Relaxed surfaces of ZnTiN2 (Pna21)

Miller indices refer to the conventional cell with roughly a = 5.7 Å, b = 6.5 Å, c = 5.2 Å. A slab's termination, or an adsorbate's site, needn't be the most stable one. Unless it was free, the lattice is the bulk crystal's, which may come from another functional.

A (320) slab (56 N, 28 Ti and 28 Zn atoms), relaxed in r2SCAN with the first 48 atoms held:
112
Lattice="5.1886 0 0 0 22.6052 0 0 0 27.7772" pbc="T T F"
Ti 2.602 3.305 12.245
Zn 2.598 8.948 12.228
N 3.147 10.909 12.247
N 0.553 14.642 12.186
Zn 2.598 14.588 12.235
N 3.273 16.51 12.154
N 3.273 22.045 12.221
Ti 0.008 22.143 12.247
N 0.679 3.278 12.343
N 3.147 5.146 12.311
Zn 0.004 5.2 12.262
N 0.553 8.878 12.25
Zn 0.004 10.84 12.268
Ti 0.008 16.483 12.252
Ti 2.602 20.25 12.25
N 0.679 20.348 12.276
N 0.553 0.514 13.817
N 3.273 2.383 13.786
Zn 2.598 0.46 13.867
Ti 0.008 2.356 13.883
Ti 2.602 6.122 13.882
N 0.679 6.22 13.907
N 3.273 7.918 13.853
Ti 0.008 8.016 13.878
Ti 2.602 11.782 13.877
N 3.147 13.624 13.943
Zn 0.004 13.678 13.893
N 0.553 17.356 13.882
Zn 2.598 17.426 13.86
Zn 0.004 19.317 13.9
N 3.147 19.387 13.878
N 0.679 11.755 13.975
N 0.553 8.992 15.449
N 3.273 10.86 15.418
N 0.553 3.228 15.514
Zn 2.598 3.298 15.492
Zn 0.004 5.19 15.532
N 3.147 5.259 15.51
Zn 2.598 8.938 15.499
Ti 0.008 10.833 15.515
Ti 2.602 14.6 15.514
N 0.679 14.698 15.539
N 3.273 16.395 15.485
Ti 0.008 16.493 15.51
Ti 2.602 20.26 15.509
Zn 0.004 22.155 15.525
N 0.679 20.233 15.606
N 3.147 22.101 15.575
N 0.793 0.456 7.404
Ti 2.616 0.519 7.368
N 3.212 2.266 7.478
Zn 5.133 2.147 7.75
N 3.28 22.139 8.816
Ti 0.065 22.043 8.944
Ti 2.662 3.335 8.96
N 0.711 3.473 8.962
N 3.367 5.119 8.974
Ti 0.003 5.214 9.01
Ti 2.623 8.988 9.038
N 0.557 20.31 8.995
N 0.763 8.914 9.117
N 3.203 10.733 9.126
Zn 2.438 20.43 9.261
Zn 5.126 10.65 9.366
N 0.581 6.138 10.531
N 3.306 8.02 10.494
N 0.557 0.399 10.59
Zn 2.592 0.495 10.623
N 3.154 2.45 10.576
Zn 2.634 6.082 10.616
Ti 0.047 7.986 10.641
Ti 2.666 11.809 10.624
N 0.713 11.951 10.602
N 3.364 13.595 10.61
N 3.158 19.212 10.644
Zn 0.02 19.289 10.583
Zn 0.008 2.331 10.701
Ti 0.001 13.708 10.674
N 0.741 17.367 10.719
Ti 2.575 17.432 10.675
Zn 5.006 13.564 16.855
Zn 2.488 17.55 16.851
N 3.128 13.726 17.014
N 0.582 17.435 17.001
N 3.281 2.313 17.116
Ti 2.57 6.179 17.15
N 0.55 11.729 17.147
N 3.248 19.331 17.072
Ti 2.606 0.486 17.207
N 0.664 0.557 17.178
Ti 0.009 2.362 17.203
N 0.663 6.128 17.215
N 3.128 8.004 17.189
Zn 5.165 8.018 17.178
Zn 2.582 11.884 17.211
Ti 0.009 19.25 17.204
Zn 2.488 3.461 18.478
Zn 5.057 21.925 18.528
Zn 2.429 20.453 18.571
N 0.583 3.355 18.67
N 3.232 5.254 18.71
N 3.357 10.835 18.719
N 0.567 20.148 18.701
N 3.177 22.204 18.689
Ti 5.181 5.159 18.836
Ti 2.622 9.041 18.807
N 0.629 9.163 18.814
Ti 5.155 10.895 18.758
Zn 5.001 7.842 20.133
Zn 2.411 6.387 20.184
N 0.548 6.098 20.315
N 3.13 8.16 20.293
